Relaxed structures from a DFT study of the coincidence interface of Mo(110) with Si-terminated 3C-SiC(111)

They can include metastable forms and reference structures, such as a clean host or a free molecule. Learned potentials proposed many of the starting structures, and made any amorphous part.

A slab (C40Mo45Si40), relaxed in r2SCAN with the first 20 atoms held:
125
Lattice="-2.7286 7.7175 0 -10.9142 0 0 0 0 29.738" pbc="T T F"
Si -5.457 0 23.111
Si 0 0 23.111
Si -8.186 1.544 23.111
Si -2.729 1.544 23.111
Si -10.914 3.087 23.111
Si -5.457 3.087 23.111
Si -8.186 4.631 23.111
Si -2.729 4.631 23.111
Si -10.914 6.174 23.111
Si -5.457 6.174 23.111
C -7.276 0 23.739
C -1.819 0 23.739
C -10.005 1.544 23.739
C -4.548 1.544 23.739
C -7.276 3.087 23.739
C -1.819 3.087 23.739
C -10.005 4.631 23.739
C -4.548 4.631 23.739
C -12.733 6.174 23.739
C -7.276 6.174 23.739
Mo -10.699 2.395 7.119
Mo -5.244 2.385 7.13
Mo -2.525 2.384 7.102
Mo -11.6 4.968 7.099
Mo -8.901 4.976 7.143
Mo -6.162 4.971 7.133
Mo -3.404 4.952 7.101
Mo -12.49 7.528 7.131
Mo -4.328 7.534 7.116
Mo -7.086 7.557 7.141
Mo -7.951 2.389 7.151
Mo -9.783 7.536 7.159
Mo -3.439 1.107 9.236
Mo -0.688 1.114 9.186
Mo -9.805 3.702 9.242
Mo -7.068 3.686 9.237
Mo -4.331 3.679 9.227
Mo -1.61 3.683 9.215
Mo -5.233 6.238 9.192
Mo -2.46 6.227 9.207
Mo -8.885 1.11 9.265
Mo -6.17 1.092 9.31
Mo -10.672 6.268 9.298
Mo -7.967 6.266 9.279
Mo -4.247 7.493 11.339
Mo -2.58 2.329 11.486
Mo -10.779 2.446 11.479
Mo -8.058 2.38 11.458
Mo -5.305 2.468 11.509
Mo -11.626 4.949 11.53
Mo -8.83 5.005 11.505
Mo -6.132 4.981 11.496
Mo -3.379 4.951 11.47
Mo -12.479 7.56 11.457
Mo -7.025 7.552 11.506
Mo -9.757 7.536 11.671
Mo -2.135 0.133 13.605
Mo -9.852 1.487 13.649
Mo -4.48 1.503 13.709
Mo -7.232 3.16 13.675
Mo -1.764 3.162 13.69
Mo -10.09 4.564 13.692
Mo -4.623 4.574 13.695
Mo -7.421 6.128 13.684
Mo -12.939 6.164 13.658
Si -0.073 0.013 15.536
Si -8.198 1.517 15.533
Si -10.98 6.205 15.478
Si -8.294 7.707 15.519
Si -2.783 1.554 15.62
Si -10.954 3.063 15.589
Si -5.514 3.074 15.591
Si -8.266 4.628 15.572
Si -2.8 4.632 15.568
Si -5.537 6.18 15.555
C -12.794 6.179 16.145
C -1.87 0 16.187
C -10.038 1.532 16.161
C -4.607 1.53 16.18
C -7.327 3.082 16.168
C -1.863 3.09 16.178
C -10.072 4.632 16.16
C -4.604 4.631 16.173
C -7.34 6.174 16.162
C -10.06 7.706 16.169
Si -10.042 1.537 18.066
Si -4.6 1.537 18.078
Si -7.323 3.084 18.072
Si -1.861 3.09 18.082
Si -10.054 4.636 18.063
Si -4.595 4.633 18.076
Si -12.78 6.177 18.056
Si -7.327 6.174 18.066
Si -10.052 7.71 18.064
Si -4.591 7.714 18.088
C -6.408 1.541 18.668
C -0.942 1.544 18.665
C -9.135 3.088 18.658
C -3.676 3.085 18.664
C -11.863 4.636 18.661
C -6.406 4.631 18.662
C -9.133 6.17 18.667
C -3.673 6.172 18.668
C -11.863 7.713 18.664
C -6.407 7.713 18.668
Si -6.399 1.542 20.585
Si -0.937 1.544 20.587
Si -9.126 3.087 20.582
Si -3.669 3.086 20.586
Si -11.854 4.633 20.584
Si -6.398 4.63 20.585
Si -9.125 6.172 20.585
Si -3.666 6.172 20.587
Si -11.855 7.715 20.583
Si -6.398 7.715 20.588
C -8.209 1.543 21.166
C -2.749 1.542 21.166
C -10.936 3.089 21.166
C -5.479 3.086 21.167
C -8.207 4.629 21.168
C -2.749 4.629 21.168
C -10.935 6.174 21.168
C -5.478 6.172 21.168
C -8.209 7.716 21.169
C -2.75 7.717 21.169

A slab (C40Mo47Si40), relaxed in r2SCAN with the first 20 atoms held:
127
Lattice="-2.7286 7.7175 0 -10.9142 0 0 0 0 29.738" pbc="T T F"
Si -5.457 0 23.111
Si 0 0 23.111
Si -8.186 1.544 23.111
Si -2.729 1.544 23.111
Si -10.914 3.087 23.111
Si -5.457 3.087 23.111
Si -8.186 4.631 23.111
Si -2.729 4.631 23.111
Si -10.914 6.174 23.111
Si -5.457 6.174 23.111
C -7.276 0 23.739
C -1.819 0 23.739
C -10.005 1.544 23.739
C -4.548 1.544 23.739
C -7.276 3.087 23.739
C -1.819 3.087 23.739
C -10.005 4.631 23.739
C -4.548 4.631 23.739
C -12.733 6.174 23.739
C -7.276 6.174 23.739
Mo -8.982 1.709 6.883
Mo -6.247 1.697 6.865
Mo -3.509 1.699 6.87
Mo -0.792 1.716 6.883
Mo -9.891 4.285 6.88
Mo -7.17 4.29 6.86
Mo -4.428 4.278 6.868
Mo -1.701 4.285 6.896
Mo -10.798 6.838 6.895
Mo -8.072 6.85 6.873
Mo -5.343 6.861 6.881
Mo -2.613 6.854 6.903
Mo -9.888 0.419 9.016
Mo -7.167 0.399 9.009
Mo -4.432 0.421 8.998
Mo -1.711 0.426 9.016
Mo -10.803 2.977 8.995
Mo -8.053 2.974 8.956
Mo -5.343 2.982 8.953
Mo -2.592 2.996 8.994
Mo -11.713 5.566 9.026
Mo -8.986 5.571 8.993
Mo -6.27 5.58 8.991
Mo -3.518 5.586 8.987
Mo -4.407 4.305 11.069
Mo -8.944 1.674 11.238
Mo -6.28 1.681 11.192
Mo -3.483 1.74 11.232
Mo -9.856 4.213 11.196
Mo -7.176 4.305 11.185
Mo -0.797 1.699 11.282
Mo -10.835 6.804 11.335
Mo -8.105 6.886 11.305
Mo -5.399 6.88 11.292
Mo -2.651 6.889 11.309
Mo -1.668 4.312 11.355
Mo -5.366 3.086 13.094
Mo -4.359 0.805 13.432
Mo -7.977 3.125 13.381
Mo -4.177 5.272 13.429
Mo -7.232 0.137 13.514
Mo -1.748 0.184 13.54
Mo -10.185 1.521 13.549
Mo -10.319 4.754 13.503
Mo -1.994 3.025 13.566
Mo -7.117 5.862 13.553
Mo -12.596 6.218 13.634
Si -8.263 1.562 15.513
Si -10.996 3.099 15.492
Si -5.524 3.095 15.549
Si -8.282 4.581 15.549
Si -0.055 0.009 15.568
Si -2.826 1.541 15.56
Si -2.79 4.656 15.559
Si -10.939 6.184 15.572
Si -5.495 6.178 15.556
Si -8.242 7.686 15.554
C -7.321 0.013 16.13
C -1.887 3.095 16.131
C -7.333 6.137 16.13
C -1.871 0.013 16.17
C -4.614 1.528 16.184
C -10.064 1.556 16.154
C -7.336 3.071 16.188
C -10.071 4.628 16.183
C -4.59 4.644 16.2
C -12.761 6.193 16.166
Si -7.315 0.01 18.06
Si -1.86 0.004 18.079
Si -4.592 1.532 18.08
Si -10.051 1.555 18.064
Si -7.327 3.08 18.08
Si -1.868 3.092 18.057
Si -10.055 4.628 18.079
Si -4.583 4.637 18.087
Si -12.769 6.186 18.075
Si -7.317 6.155 18.06
C -9.13 6.177 18.65
C -9.125 0.012 18.655
C -6.402 1.541 18.671
C -0.947 1.552 18.657
C -9.137 3.089 18.674
C -3.672 3.082 18.665
C -11.866 4.632 18.661
C -6.401 4.624 18.668
C -3.664 6.183 18.673
C -6.401 7.702 18.661
Si -9.12 0.005 20.582
Si -6.395 1.542 20.589
Si -0.939 1.547 20.584
Si -9.127 3.087 20.59
Si -3.665 3.084 20.586
Si -11.856 4.631 20.585
Si -6.395 4.628 20.588
Si -9.123 6.176 20.58
Si -3.662 6.178 20.59
Si -6.394 7.71 20.585
C -0.016 0.005 21.164
C -8.205 1.545 21.168
C -2.748 1.539 21.163
C -10.937 3.089 21.168
C -5.476 3.085 21.166
C -8.207 4.632 21.164
C -2.749 4.63 21.167
C -10.934 6.175 21.16
C -5.474 6.171 21.168
C -8.204 7.716 21.166

A slab (C40Mo48Si40), relaxed in r2SCAN with the first 20 atoms held:
128
Lattice="-2.7286 7.7175 0 -10.9142 0 0 0 0 29.738" pbc="T T F"
Si -5.457 0 23.111
Si 0 0 23.111
Si -8.186 1.544 23.111
Si -2.729 1.544 23.111
Si -10.914 3.087 23.111
Si -5.457 3.087 23.111
Si -8.186 4.631 23.111
Si -2.729 4.631 23.111
Si -10.914 6.174 23.111
Si -5.457 6.174 23.111
C -7.276 0 23.739
C -1.819 0 23.739
C -10.005 1.544 23.739
C -4.548 1.544 23.739
C -7.276 3.087 23.739
C -1.819 3.087 23.739
C -10.005 4.631 23.739
C -4.548 4.631 23.739
C -12.733 6.174 23.739
C -7.276 6.174 23.739
Mo -10.934 0.058 6.574
Mo -8.199 0.056 6.584
Mo -5.476 0.058 6.574
Mo -2.742 0.056 6.584
Mo -11.836 2.617 6.577
Mo -9.111 2.622 6.576
Mo -6.379 2.617 6.577
Mo -3.654 2.622 6.576
Mo -12.747 5.206 6.579
Mo -10.025 5.196 6.574
Mo -7.29 5.206 6.579
Mo -4.568 5.196 6.574
Mo -10.023 1.334 8.715
Mo -7.289 1.334 8.716
Mo -4.566 1.334 8.715
Mo -1.832 1.334 8.716
Mo -10.932 3.912 8.701
Mo -8.196 3.902 8.703
Mo -5.475 3.912 8.701
Mo -2.739 3.902 8.703
Mo -11.848 6.488 8.704
Mo -9.117 6.489 8.712
Mo -6.391 6.488 8.704
Mo -3.66 6.489 8.712
Mo -11.81 2.612 10.95
Mo -9.124 2.602 10.925
Mo -6.353 2.612 10.95
Mo -3.667 2.602 10.925
Mo -10.017 5.216 10.908
Mo -7.303 5.194 10.925
Mo -4.56 5.216 10.908
Mo -1.845 5.194 10.925
Mo -10.924 0.053 10.982
Mo -8.233 0.052 10.988
Mo -5.466 0.053 10.982
Mo -2.776 0.052 10.988
Mo -7.334 1.331 13.091
Mo -1.877 1.331 13.091
Mo -10.933 3.916 13.068
Mo -8.175 3.907 13.074
Mo -5.476 3.916 13.068
Mo -2.718 3.907 13.074
Mo -11.852 6.456 13.121
Mo -6.395 6.456 13.121
Mo -9.139 6.417 13.152
Mo -3.682 6.417 13.152
Mo -10.038 1.389 13.396
Mo -4.581 1.389 13.396
Si -8.207 1.54 15.525
Si -2.75 1.54 15.525
Si -10.993 3.11 15.52
Si -5.536 3.11 15.52
Si -8.285 4.663 15.538
Si -2.827 4.663 15.538
Si -10.947 6.147 15.538
Si -5.49 6.147 15.538
Si -8.261 7.667 15.496
Si -2.803 7.667 15.496
C -10.059 1.529 16.065
C -4.601 1.529 16.065
C -7.336 3.097 16.173
C -1.879 3.097 16.173
C -10.061 4.626 16.227
C -4.604 4.626 16.227
C -12.777 6.17 16.184
C -7.32 6.17 16.184
C -10.048 7.705 16.189
C -4.591 7.705 16.189
Si -10.046 1.537 18.033
Si -4.589 1.537 18.033
Si -7.324 3.095 18.068
Si -1.867 3.095 18.068
Si -10.055 4.628 18.092
Si -4.598 4.628 18.092
Si -12.771 6.174 18.076
Si -7.314 6.174 18.076
Si -10.038 7.714 18.074
Si -4.581 7.714 18.074
C -9.128 0.006 18.666
C -3.671 0.006 18.666
C -6.393 1.546 18.66
C -0.936 1.546 18.66
C -9.135 3.075 18.669
C -3.678 3.075 18.669
C -11.865 4.63 18.696
C -6.408 4.63 18.696
C -9.126 6.172 18.692
C -3.669 6.172 18.692
Si -9.122 0.004 20.579
Si -3.665 0.004 20.579
Si -6.388 1.545 20.577
Si -0.931 1.545 20.577
Si -9.125 3.079 20.581
Si -3.668 3.079 20.581
Si -11.856 4.63 20.592
Si -6.399 4.63 20.592
Si -9.122 6.173 20.59
Si -3.665 6.173 20.59
C -5.474 0.002 21.175
C -0.017 0.002 21.175
C -8.2 1.542 21.171
C -2.743 1.542 21.171
C -10.933 3.086 21.177
C -5.476 3.086 21.177
C -8.21 4.625 21.177
C -2.753 4.625 21.177
C -10.936 6.176 21.175
C -5.479 6.176 21.175

A slab (C40Mo46Si40), relaxed in r2SCAN with the first 20 atoms held:
126
Lattice="-2.7286 7.7175 0 -10.9142 0 0 0 0 29.738" pbc="T T F"
Si -5.457 0 23.111
Si 0 0 23.111
Si -8.186 1.544 23.111
Si -2.729 1.544 23.111
Si -10.914 3.087 23.111
Si -5.457 3.087 23.111
Si -8.186 4.631 23.111
Si -2.729 4.631 23.111
Si -10.914 6.174 23.111
Si -5.457 6.174 23.111
C -7.276 0 23.739
C -1.819 0 23.739
C -10.005 1.544 23.739
C -4.548 1.544 23.739
C -7.276 3.087 23.739
C -1.819 3.087 23.739
C -10.005 4.631 23.739
C -4.548 4.631 23.739
C -12.733 6.174 23.739
C -7.276 6.174 23.739
Mo -11.446 2.992 7.041
Mo -8.708 2.995 7.045
Mo -5.989 2.992 7.041
Mo -3.251 2.995 7.045
Mo -10.538 0.411 7.054
Mo -7.809 0.413 7.059
Mo -5.081 0.411 7.054
Mo -2.352 0.413 7.059
Mo -12.345 5.57 7.059
Mo -9.616 5.571 7.056
Mo -6.888 5.57 7.059
Mo -4.159 5.571 7.056
Mo -9.645 1.716 9.152
Mo -6.901 1.715 9.161
Mo -4.188 1.716 9.152
Mo -1.444 1.715 9.161
Mo -10.51 4.27 9.154
Mo -7.793 4.268 9.162
Mo -5.053 4.27 9.154
Mo -2.336 4.268 9.162
Mo -11.444 6.853 9.163
Mo -8.71 6.854 9.178
Mo -5.987 6.853 9.163
Mo -3.252 6.854 9.178
Mo -10.599 0.398 11.441
Mo -5.142 0.398 11.441
Mo -7.896 0.478 11.402
Mo -2.439 0.478 11.402
Mo -11.397 2.981 11.426
Mo -8.725 3.001 11.428
Mo -5.94 2.981 11.426
Mo -3.268 3.001 11.428
Mo -12.276 5.486 11.417
Mo -6.818 5.486 11.417
Mo -9.557 5.61 11.43
Mo -4.1 5.61 11.43
Mo -9.961 1.587 13.636
Mo -4.504 1.587 13.636
Mo -7.348 3.125 13.638
Mo -1.89 3.125 13.638
Mo -10.204 4.575 13.626
Mo -4.747 4.575 13.626
Mo -9.863 7.599 13.65
Mo -4.405 7.599 13.65
Mo -12.942 6.236 13.653
Mo -7.485 6.236 13.653
Si -8.236 1.539 15.546
Si -2.779 1.539 15.546
Si -10.995 3.08 15.549
Si -5.538 3.08 15.549
Si -8.278 4.638 15.539
Si -2.821 4.638 15.539
Si -10.992 6.178 15.542
Si -5.535 6.178 15.542
Si -5.509 0.011 15.588
Si -0.052 0.011 15.588
C -7.332 0.002 16.172
C -1.875 0.002 16.172
C -10.053 1.55 16.156
C -4.596 1.55 16.156
C -7.338 3.09 16.156
C -1.881 3.09 16.156
C -10.079 4.627 16.154
C -4.622 4.627 16.154
C -12.795 6.174 16.177
C -7.338 6.174 16.177
Si -7.326 -0.001 18.076
Si -1.869 -0.001 18.076
Si -10.049 1.545 18.07
Si -4.591 1.545 18.07
Si -7.325 3.088 18.067
Si -1.868 3.088 18.067
Si -10.057 4.63 18.066
Si -4.599 4.63 18.066
Si -12.78 6.17 18.077
Si -7.323 6.17 18.077
C -9.136 0 18.663
C -3.679 0 18.663
C -6.404 1.545 18.656
C -0.947 1.545 18.656
C -9.134 3.088 18.657
C -3.677 3.088 18.657
C -11.864 4.628 18.662
C -6.406 4.628 18.662
C -9.137 6.171 18.661
C -3.68 6.171 18.661
Si -9.127 0 20.587
Si -3.67 0 20.587
Si -6.397 1.544 20.584
Si -0.94 1.544 20.584
Si -9.126 3.087 20.585
Si -3.669 3.087 20.585
Si -11.855 4.629 20.587
Si -6.398 4.629 20.587
Si -9.128 6.172 20.586
Si -3.671 6.172 20.586
C -5.481 -0.001 21.163
C -0.024 -0.001 21.163
C -8.208 1.544 21.162
C -2.75 1.544 21.162
C -10.936 3.086 21.164
C -5.479 3.086 21.164
C -8.208 4.63 21.164
C -2.751 4.63 21.164
C -10.938 6.173 21.164
C -5.481 6.173 21.164

A slab (C40Mo48Si40), relaxed in r2SCAN with the first 20 atoms held:
128
Lattice="-2.7286 7.7175 0 -10.9142 0 0 0 0 29.738" pbc="T T F"
Si -5.457 0 23.111
Si 0 0 23.111
Si -8.186 1.544 23.111
Si -2.729 1.544 23.111
Si -10.914 3.087 23.111
Si -5.457 3.087 23.111
Si -8.186 4.631 23.111
Si -2.729 4.631 23.111
Si -10.914 6.174 23.111
Si -5.457 6.174 23.111
C -7.276 0 23.739
C -1.819 0 23.739
C -10.005 1.544 23.739
C -4.548 1.544 23.739
C -7.276 3.087 23.739
C -1.819 3.087 23.739
C -10.005 4.631 23.739
C -4.548 4.631 23.739
C -12.733 6.174 23.739
C -7.276 6.174 23.739
Mo -9.14 1.025 6.583
Mo -6.415 1.03 6.582
Mo -3.683 1.025 6.583
Mo -0.958 1.03 6.582
Mo -10.052 3.614 6.585
Mo -7.329 3.604 6.58
Mo -4.595 3.614 6.585
Mo -1.872 3.604 6.58
Mo -10.967 6.183 6.58
Mo -8.231 6.181 6.59
Mo -5.509 6.183 6.58
Mo -2.774 6.181 6.59
Mo -10.956 2.313 8.709
Mo -8.235 2.322 8.706
Mo -5.499 2.313 8.709
Mo -2.778 2.322 8.706
Mo -11.877 4.9 8.718
Mo -9.15 4.897 8.71
Mo -6.42 4.9 8.718
Mo -3.693 4.897 8.71
Mo -12.777 7.462 8.721
Mo -10.054 7.462 8.72
Mo -7.32 7.462 8.721
Mo -4.597 7.462 8.72
Mo -6.425 1.013 10.93
Mo -0.967 1.013 10.93
Mo -10.063 3.606 10.931
Mo -7.318 3.63 10.916
Mo -4.606 3.606 10.931
Mo -1.861 3.63 10.916
Mo -9.113 1.023 10.952
Mo -3.656 1.023 10.952
Mo -10.953 6.182 10.987
Mo -8.263 6.18 10.994
Mo -5.496 6.182 10.987
Mo -2.806 6.18 10.994
Mo -10.932 2.321 13.082
Mo -8.236 2.329 13.065
Mo -5.474 2.321 13.082
Mo -2.779 2.329 13.065
Mo -9.153 4.872 13.131
Mo -3.696 4.872 13.131
Mo -12.814 7.463 13.093
Mo -7.357 7.463 13.093
Mo -11.898 4.829 13.16
Mo -6.441 4.829 13.16
Mo -10.063 7.528 13.391
Mo -4.606 7.528 13.391
Si -8.268 1.563 15.522
Si -2.811 1.563 15.522
Si -11.022 3.117 15.539
Si -5.565 3.117 15.539
Si -8.221 4.598 15.541
Si -2.764 4.598 15.541
Si -10.999 6.119 15.499
Si -5.542 6.119 15.499
Si -8.218 7.71 15.526
Si -2.761 7.71 15.526
C -10.066 7.699 16.07
C -4.609 7.699 16.07
C -10.072 1.549 16.171
C -4.615 1.549 16.171
C -7.338 3.079 16.233
C -1.881 3.079 16.233
C -10.055 4.623 16.182
C -4.598 4.623 16.182
C -12.784 6.158 16.191
C -7.327 6.158 16.191
Si -10.052 7.708 18.035
Si -4.595 7.708 18.035
Si -10.059 1.549 18.068
Si -4.601 1.549 18.068
Si -7.331 3.082 18.095
Si -1.874 3.082 18.095
Si -10.047 4.627 18.076
Si -4.59 4.627 18.076
Si -12.772 6.168 18.075
Si -7.315 6.168 18.075
C -9.127 0 18.661
C -3.67 0 18.661
C -6.412 1.528 18.671
C -0.955 1.528 18.671
C -9.141 3.084 18.696
C -3.684 3.084 18.696
C -11.859 4.626 18.693
C -6.402 4.626 18.693
C -9.133 6.177 18.667
C -3.676 6.177 18.667
Si -9.121 0 20.578
Si -3.663 0 20.578
Si -6.4 1.533 20.582
Si -0.942 1.533 20.582
Si -9.131 3.084 20.592
Si -3.673 3.084 20.592
Si -11.853 4.628 20.59
Si -6.396 4.628 20.59
Si -9.126 6.176 20.58
Si -3.668 6.176 20.58
C -8.207 1.54 21.177
C -2.75 1.54 21.177
C -10.941 3.079 21.178
C -5.484 3.079 21.178
C -8.21 4.631 21.175
C -2.753 4.631 21.175
C -10.934 6.174 21.175
C -5.477 6.174 21.175
C -8.203 7.714 21.172
C -2.745 7.714 21.172

A slab (C40Mo48Si40), relaxed in r2SCAN with the first 20 atoms held:
128
Lattice="-2.7286 7.7175 0 -10.9142 0 0 0 0 29.738" pbc="T T F"
Si -5.457 0 23.111
Si 0 0 23.111
Si -8.186 1.544 23.111
Si -2.729 1.544 23.111
Si -10.914 3.087 23.111
Si -5.457 3.087 23.111
Si -8.186 4.631 23.111
Si -2.729 4.631 23.111
Si -10.914 6.174 23.111
Si -5.457 6.174 23.111
C -7.276 0 23.739
C -1.819 0 23.739
C -10.005 1.544 23.739
C -4.548 1.544 23.739
C -7.276 3.087 23.739
C -1.819 3.087 23.739
C -10.005 4.631 23.739
C -4.548 4.631 23.739
C -12.733 6.174 23.739
C -7.276 6.174 23.739
Mo -9.228 1.276 6.601
Mo -6.502 1.292 6.62
Mo -3.77 1.29 6.62
Mo -1.051 1.293 6.603
Mo -10.14 3.866 6.602
Mo -7.42 3.87 6.614
Mo -4.683 3.873 6.618
Mo -1.963 3.874 6.6
Mo -11.051 6.444 6.599
Mo -8.327 6.448 6.626
Mo -5.595 6.445 6.619
Mo -2.873 6.451 6.607
Mo -10.136 0.01 8.737
Mo -7.412 0.019 8.748
Mo -11.048 2.575 8.716
Mo -8.327 2.592 8.723
Mo -5.583 2.577 8.73
Mo -2.857 2.57 8.726
Mo -11.968 5.162 8.726
Mo -9.247 5.177 8.727
Mo -6.507 5.161 8.743
Mo -3.78 5.154 8.731
Mo -4.683 0.01 8.751
Mo -1.959 0.001 8.754
Mo -10.148 3.865 10.925
Mo -7.438 3.893 10.887
Mo -4.669 3.856 10.936
Mo -1.948 3.884 10.918
Mo -9.203 1.285 10.955
Mo -6.48 1.311 10.997
Mo -3.762 1.269 11.02
Mo -1.078 1.272 10.957
Mo -11.026 6.447 10.999
Mo -5.623 6.422 11.042
Mo -2.887 6.448 10.989
Mo -8.333 6.46 11.042
Mo -10.134 0.044 13.103
Mo -8.265 2.489 13.107
Mo -11.033 2.601 13.053
Mo -2.83 2.709 13.147
Mo -3.751 5.255 13.131
Mo -6.018 3.937 13.177
Mo -9.254 4.971 13.165
Mo -11.978 5.145 13.157
Mo -5.118 1.392 13.34
Mo -1.944 0.126 13.393
Mo -7.065 6.434 13.448
Mo -10.135 7.669 13.378
Si -0.027 0.022 15.538
Si -8.294 1.548 15.531
Si -2.817 1.58 15.542
Si -10.983 3.092 15.537
Si -8.229 4.584 15.509
Si -2.774 4.627 15.525
Si -10.994 6.118 15.501
Si -5.466 6.148 15.492
Si -8.249 7.71 15.545
Si -5.545 3.073 15.556
C -1.868 0.014 16.103
C -7.304 6.161 16.113
C -10.078 7.691 16.099
C -10.064 1.55 16.226
C -4.616 1.538 16.183
C -7.335 3.07 16.208
C -1.879 3.096 16.206
C -10.046 4.623 16.187
C -4.594 4.617 16.174
C -12.788 6.171 16.188
Si -1.861 0.009 18.047
Si -7.309 6.172 18.044
Si -10.061 7.707 18.046
Si -10.053 1.547 18.093
Si -4.605 1.544 18.08
Si -7.334 3.084 18.086
Si -1.873 3.09 18.085
Si -10.042 4.627 18.073
Si -4.593 4.63 18.073
Si -12.772 6.171 18.075
C -6.416 1.531 18.669
C -0.955 1.542 18.681
C -9.136 3.089 18.703
C -3.686 3.085 18.687
C -11.857 4.629 18.686
C -6.406 4.633 18.671
C -9.122 6.179 18.654
C -3.679 6.181 18.663
C -11.857 7.714 18.681
C -6.401 7.716 18.654
Si -6.402 1.537 20.583
Si -0.945 1.54 20.587
Si -9.128 3.088 20.596
Si -3.674 3.086 20.59
Si -11.852 4.629 20.588
Si -6.399 4.633 20.583
Si -9.12 6.177 20.576
Si -3.67 6.178 20.579
Si -11.849 7.715 20.587
Si -6.395 7.716 20.577
C -5.475 0 21.169
C -8.208 1.542 21.179
C -2.754 1.541 21.174
C -10.94 3.084 21.18
C -5.486 3.085 21.171
C -8.208 4.634 21.174
C -2.753 4.632 21.171
C -10.93 6.173 21.173
C -5.479 6.175 21.171
C -2.749 7.716 21.173

A periodic cell (C40Mo70Si40), relaxed in r2SCAN with the first 150 atoms held:
150
Lattice="-2.7286 7.7175 0.01 -10.9142 0 0.0014 0.1122 -0.5791 23.1465" pbc="T T T"
Mo -12.448 5.581 0.93
Mo -10.427 0.443 0.956
Mo -6.991 5.581 0.93
Mo -7.739 0.435 1.022
Mo -4.97 0.443 0.956
Mo -2.282 0.435 1.022
Mo -11.452 2.991 1.022
Mo -8.69 2.997 0.973
Mo -5.995 2.991 1.022
Mo -3.233 2.997 0.973
Mo -9.696 5.57 1.039
Mo -4.239 5.57 1.039
Mo -9.606 1.711 3.204
Mo -6.869 1.726 3.167
Mo -4.148 1.711 3.204
Mo -1.412 1.726 3.166
Mo -10.551 4.276 3.157
Mo -7.818 4.297 3.196
Mo -5.094 4.276 3.157
Mo -2.361 4.297 3.195
Mo -11.458 6.847 3.21
Mo -6.001 6.847 3.21
Mo -8.697 6.865 3.219
Mo -3.24 6.865 3.218
Mo -10.54 0.427 5.413
Mo -7.806 0.423 5.432
Mo -5.083 0.427 5.413
Mo -2.348 0.423 5.432
Mo -11.444 2.999 5.41
Mo -8.71 3.001 5.397
Mo -5.987 2.999 5.41
Mo -3.252 3.001 5.397
Mo -12.342 5.567 5.426
Mo -9.622 5.582 5.437
Mo -6.885 5.567 5.426
Mo -4.165 5.582 5.437
Mo -9.643 1.72 7.629
Mo -6.902 1.721 7.626
Mo -4.185 1.72 7.629
Mo -1.445 1.721 7.625
Mo -10.511 4.276 7.626
Mo -7.804 4.275 7.638
Mo -5.054 4.276 7.626
Mo -2.347 4.275 7.636
Mo -11.451 6.862 7.635
Mo -8.709 6.854 7.647
Mo -5.994 6.862 7.635
Mo -3.252 6.854 7.645
Mo -10.606 0.406 9.901
Mo -5.149 0.406 9.901
Mo -7.911 0.466 9.855
Mo -2.454 0.466 9.855
Mo -11.401 2.975 9.889
Mo -8.725 3.002 9.894
Mo -5.944 2.975 9.889
Mo -3.267 3.002 9.894
Mo -12.278 5.482 9.881
Mo -6.821 5.482 9.881
Mo -9.561 5.621 9.899
Mo -4.104 5.621 9.899
Mo -7.115 -0.076 12.111
Mo -1.658 -0.076 12.11
Mo -9.951 1.628 12.102
Mo -4.494 1.628 12.102
Mo -7.343 3.196 12.105
Mo -1.886 3.196 12.104
Mo -10.202 4.612 12.094
Mo -4.745 4.612 12.094
Mo -12.914 6.277 12.121
Mo -7.457 6.277 12.121
Si -10.953 0.056 14.04
Si -5.496 0.056 14.04
Si -8.225 1.586 14.009
Si -2.768 1.586 14.009
Si -10.984 3.129 14.016
Si -5.527 3.129 14.016
Si -8.266 4.687 14.007
Si -2.808 4.687 14.007
Si -10.977 6.224 14.006
Si -5.52 6.224 14.006
C -7.319 0.049 14.634
C -1.862 0.049 14.634
C -10.044 1.597 14.631
C -4.587 1.597 14.631
C -7.328 3.137 14.633
C -1.871 3.137 14.633
C -10.065 4.674 14.633
C -4.608 4.674 14.633
C -12.78 6.222 14.652
C -7.323 6.222 14.652
Si -7.313 0.046 16.524
Si -1.856 0.046 16.524
Si -10.039 1.595 16.53
Si -4.582 1.595 16.53
Si -7.317 3.134 16.527
Si -1.86 3.134 16.527
Si -10.044 4.677 16.527
Si -4.587 4.677 16.527
Si -12.765 6.217 16.536
Si -7.308 6.217 16.536
C -9.122 0.054 17.12
C -3.665 0.054 17.12
C -6.398 1.591 17.135
C -0.941 1.591 17.135
C -9.127 3.137 17.138
C -3.67 3.137 17.138
C -11.852 4.669 17.13
C -6.395 4.669 17.13
C -9.12 6.218 17.133
C -3.662 6.218 17.133
Si -9.112 0.05 19.021
Si -3.654 0.05 19.021
Si -6.393 1.593 19.045
Si -0.936 1.593 19.045
Si -9.119 3.139 19.05
Si -3.662 3.139 19.05
Si -11.843 4.673 19.033
Si -6.386 4.673 19.033
Si -9.116 6.215 19.039
Si -3.658 6.215 19.039
C -10.914 0.051 19.624
C -5.457 0.051 19.624
C -10.934 6.218 19.605
C -5.477 6.218 19.605
C -8.211 1.604 19.665
C -2.754 1.604 19.665
C -10.935 3.123 19.661
C -5.477 3.123 19.661
C -8.184 4.673 19.654
C -2.727 4.673 19.654
Si -10.949 0.038 21.515
Si -5.492 0.038 21.515
Si -10.917 6.226 21.508
Si -5.46 6.226 21.508
Si -8.182 1.572 21.586
Si -2.725 1.572 21.586
Si -10.911 3.148 21.573
Si -5.454 3.148 21.573
Si -8.202 4.7 21.575
Si -2.745 4.7 21.575
C -7.278 0.025 22.034
C -1.821 0.025 22.034
C -10.005 4.698 22.068
C -4.548 4.698 22.068
C -12.711 6.239 22.159
C -7.254 6.239 22.159
C -10.028 1.592 22.288
C -4.57 1.592 22.288
C -7.26 3.145 22.262
C -1.803 3.145 22.262
